Relaxed surfaces of HgCu3S8 (C2/m)

Miller indices refer to the conventional cell with roughly a = 9.6 Å, b = 7.3 Å, c = 7.6 Å, beta = 128.9°. A slab's termination, or an adsorbate's site, needn't be the most stable one. Unless it was free, the lattice is the bulk crystal's, which may come from another functional.

A (22-1) slab (12 Cu, 4 Hg and 32 S atoms), relaxed in r2SCAN+rVV10:
48
Lattice="6.0598 0 0 -0.0307 11.8429 0 0 0 24.0526" pbc="T T F"
S 5.064 0.733 7.052
S 2.252 2.563 7.077
S 5.247 6.559 7.084
S 2.213 8.102 7.231
Hg 1.453 0.078 7.607
S 3.888 5.22 7.832
Cu 1.384 5.979 7.811
Cu 4.442 8.637 7.842
Cu 4.438 2.897 7.857
S 0.819 9.32 8.113
S 3.955 11.172 8.098
S 0.881 3.656 8.151
S 4.49 2.258 10.127
S 1.281 6.613 10.089
S 4.501 8.42 10.134
S 1.452 0.671 10.247
Hg 3.796 5.83 10.428
Cu 0.76 3.003 10.503
Cu 0.762 8.934 10.55
Cu 3.77 11.791 10.487
S 0.075 11.178 10.963
S 3.108 3.363 11.143
S 3.101 9.54 11.1
S 0.219 5.281 11.176
S 3.557 0.634 12.876
S 0.668 2.553 12.91
S 0.644 8.218 12.953
S 3.67 6.581 13.09
Cu 3.016 2.913 13.55
Cu 2.983 8.825 13.503
Hg 6.04 0.086 13.625
Cu 6.035 5.967 13.566
S 2.324 5.244 13.806
S 5.346 3.658 13.926
S 5.304 9.338 13.918
S 2.464 11.145 13.964
S 2.895 2.26 15.902
S 2.926 8.439 15.939
S 5.85 6.587 15.954
S 5.948 0.696 16.221
Cu 5.398 3.019 16.196
Cu 5.363 9.121 16.21
Cu 2.361 11.78 16.241
Hg 2.323 5.837 16.445
S 1.532 9.656 16.821
S 1.524 3.352 16.976
S 4.771 5.183 17.001
S 4.558 11.2 16.968

A (001) slab (6 Cu, 2 Hg and 16 S atoms), relaxed in r2SCAN+rVV10 with the first 12 atoms held:
24
Lattice="6.0598 0 0 -1.5225 5.8654 0 0 0 24.3791" pbc="T T F"
S -0.228 2.365 10.04
S 2.191 5.492 10.04
Hg 2.284 2.921 10.714
Cu -1.507 5.854 10.714
S 2.377 0.35 11.388
S 4.796 3.477 11.388
S 5.41 0.503 12.991
S 1.605 3.446 13.255
Cu 3.068 0.002 13.675
Cu 5.307 2.896 13.675
S -0.813 5.316 14.094
S 2.964 2.395 14.358
S 1.372 3.626 7.088
S 5.245 0.63 7.223
Cu 2.991 0.011 7.88
S 2.884 2.457 7.908
Cu 5.278 2.968 7.88
S -0.963 5.433 8.307
S -0.132 2.581 16.115
S 2.006 5.345 16.115
Cu 2.317 2.895 16.502
Hg -1.505 5.851 16.644
S 2.417 0.645 17.389
S 4.52 3.364 17.389

A (111) slab (24 Cu, 8 Hg and 64 S atoms), relaxed in r2SCAN+rVV10:
96
Lattice="10.6402 0 0 -0.8324 12.091 0 0 0 27.2277" pbc="T T F"
S 7.702 11.776 7.549
S 8.095 5.046 7.612
S 9.699 3.668 7.73
S -0.105 9.018 7.699
S 4.643 10.367 7.73
S 4.59 5.035 7.835
Hg 9.313 7.041 7.83
Cu 8.512 1.807 7.9
S 3.098 3.653 8.136
S 3.161 9.226 8.417
Cu 3.78 7.066 8.548
Hg 0.019 0.096 8.581
Cu 3.95 1.727 8.683
S 7.039 8.789 9.255
Cu 6.191 11.016 9.312
S 2.349 0.346 9.427
S 7.121 2.618 9.459
Cu 6.326 4.873 9.486
S 5.799 1.041 9.627
S -0.202 3.523 9.626
S 1.885 6.322 9.551
S 5.784 7.228 9.582
S -0.249 9.593 9.661
Cu 2.15 4.08 10.303
Cu 1.883 10.037 10.422
S 9.253 6.627 10.941
S 2.15 1.639 11.035
S 4.493 4.365 11.11
Cu 8.461 8.946 11.133
S 9.65 0.589 11.164
Cu 8.771 2.854 11.202
S 1.895 7.555 11.156
S 4.04 10.412 11.175
S 7.86 5.226 11.407
S 7.419 11.225 11.403
Hg 4.411 7.897 11.896
Hg 4.698 1.825 11.96
S 1.286 4.547 12.525
S 0.875 10.602 12.558
Cu 0.296 6.855 12.721
Cu 0.752 0.741 12.811
S 4.618 5.414 12.827
S -0.541 9.167 12.84
S 7.238 2.1 12.873
S -0.08 3.075 12.869
S 6.85 8.162 12.862
S 4.137 11.43 12.931
Cu 6.952 5.815 13.591
Cu 6.471 11.836 13.636
S 9.286 6.221 14.297
S 9.638 0.145 14.4
S 3.696 2.485 14.359
S 7.017 3.459 14.354
Cu 2.863 4.819 14.417
S 3.324 8.484 14.387
S 6.573 9.489 14.366
Cu 2.487 10.796 14.506
S 2.329 1.013 14.703
S 1.908 7.049 14.67
Hg 9.558 3.735 15.268
Hg 9.013 9.753 15.331
S 6.396 0.334 15.821
S 6.005 6.426 15.825
Cu 5.484 2.706 16.025
S 9.763 1.194 16.118
S 4.606 4.971 16.064
S 9.383 7.239 16.053
Cu 4.963 8.705 16.094
S 0.888 10.096 16.071
S 1.465 3.921 16.193
S 4.171 11.024 16.287
Cu 0.901 7.613 16.805
Cu 1.466 1.48 16.924
S 3.818 2.037 17.602
S 8.457 4.519 17.601
S 3.032 8.057 17.566
S 7.639 10.423 17.646
Cu 7.93 0.686 17.742
S 0.898 11.329 17.677
S 7.135 2.942 17.769
S 1.267 5.214 17.801
Cu 7.232 6.634 17.916
S 6.384 8.861 17.973
Cu 10.306 3.832 18.545
Hg 3.597 5.464 18.647
Cu 9.643 10.585 18.68
S -0.377 8.425 18.811
S 0.518 1.907 19.091
Cu 5.744 3.752 19.328
S 9.666 0.525 19.393
Hg 4.111 10.609 19.398
S 4.557 1.892 19.498
S 8.78 7.284 19.497
S 2.888 8.633 19.529
S 6.16 0.513 19.615
S 5.721 5.875 19.679

A (010) slab (9 Cu, 3 Hg and 24 S atoms), relaxed in r2SCAN+rVV10 with the first 12 atoms held:
36
Lattice="7.606 0 0 1.5896 7.463 0 0 0 23.5323" pbc="T T F"
Cu 0 0 10.778
S 2.301 0.775 10.778
S 2.08 2.805 10.778
Hg 4.598 3.732 10.778
S 7.115 4.658 10.778
S 6.895 6.688 10.778
S 7.097 1.705 12.509
S 2.099 5.758 12.509
Cu 3.803 0 12.607
Cu 0.795 3.732 12.656
S 5.107 2.027 12.755
S 4.089 5.436 12.755
S 2.429 0.966 6.943
S 6.766 6.497 6.943
Hg 0 0 7.054
S 2.4 3 7.19
S 6.796 4.463 7.19
Cu 4.598 3.732 7.541
Cu 3.803 0 8.782
S 5.119 1.93 8.826
S 4.076 5.533 8.826
Cu 0.795 3.732 8.873
S 7.121 1.691 9.114
S 2.075 5.773 9.114
S 2.436 0.917 14.344
S 6.759 6.546 14.344
S 2.335 2.949 14.353
S 6.861 4.514 14.353
Cu 4.598 3.732 14.562
Hg 0 0 14.731
Cu 3.803 0 15.888
Cu 0.795 3.732 15.851
S 5.026 2.037 16.262
S 4.17 5.426 16.262
S 7.059 1.888 16.504
S 2.137 5.575 16.504
